Relaxed structures from a DFT study of one H2 molecule on free-standing pristine monolayer h-BN

They can include metastable forms, forms that only their symmetry keeps from distorting, and reference structures, such as a clean host or a free molecule. Many lattices were held, and may come from another functional. Learned potentials proposed many of the starting structures, and made any amorphous part.

A sheet (36 B, 2 H and 36 N atoms), relaxed in r2SCAN+rVV10:
74
Lattice="14.9898 0 0 -7.4949 12.9816 0 0 0 14" pbc="T T F"
N 1.247 0.725 5.479
N 3.745 0.725 5.492
N 6.243 0.725 5.499
N 8.742 0.725 5.499
N 11.24 0.725 5.49
N 13.738 0.725 5.479
B -0.002 1.446 5.482
B 2.496 1.446 5.487
B 4.994 1.446 5.496
B 7.492 1.446 5.5
B 9.991 1.446 5.496
B 12.489 1.446 5.486
N -0.002 2.888 5.488
N 2.496 2.888 5.491
N 4.994 2.888 5.497
N 7.492 2.888 5.5
N 9.991 2.888 5.497
N 12.489 2.888 5.49
B -1.252 3.609 5.491
B 1.247 3.609 5.492
B 3.745 3.609 5.496
B 6.243 3.609 5.5
B 8.742 3.609 5.499
B 11.24 3.609 5.495
N -1.252 5.052 5.495
N 1.247 5.052 5.496
N 3.745 5.052 5.498
N 6.243 5.052 5.5
N 8.742 5.052 5.5
N 11.24 5.052 5.497
B -2.501 5.773 5.496
B -0.002 5.773 5.497
B 2.496 5.773 5.498
B 4.994 5.773 5.499
B 7.492 5.773 5.499
B 9.991 5.773 5.498
N -2.501 7.215 5.497
N -0.002 7.215 5.499
N 2.496 7.215 5.5
N 4.994 7.215 5.499
N 7.492 7.215 5.498
N 9.991 7.215 5.497
B -3.75 7.936 5.497
B -1.252 7.936 5.498
B 1.247 7.937 5.499
B 3.745 7.937 5.499
B 6.243 7.937 5.497
B 8.742 7.937 5.496
N -3.75 9.379 5.495
N -1.252 9.379 5.499
N 1.247 9.379 5.499
N 3.745 9.379 5.497
N 6.243 9.379 5.493
N 8.742 9.379 5.492
B -4.999 10.1 5.492
B -2.501 10.1 5.497
B -0.003 10.1 5.499
B 2.496 10.1 5.497
B 4.994 10.1 5.493
B 7.492 10.1 5.488
N -4.999 11.543 5.489
N -2.501 11.543 5.496
N -0.003 11.543 5.499
N 2.496 11.543 5.496
N 4.994 11.543 5.488
N 7.492 11.542 5.48
B -6.249 12.264 5.482
B -3.75 12.264 5.492
B -1.252 12.264 5.498
B 1.247 12.264 5.498
B 3.745 12.264 5.491
B 6.243 12.264 5.482
H 0.316 0.194 8.51
H 14.576 0.33 8.521
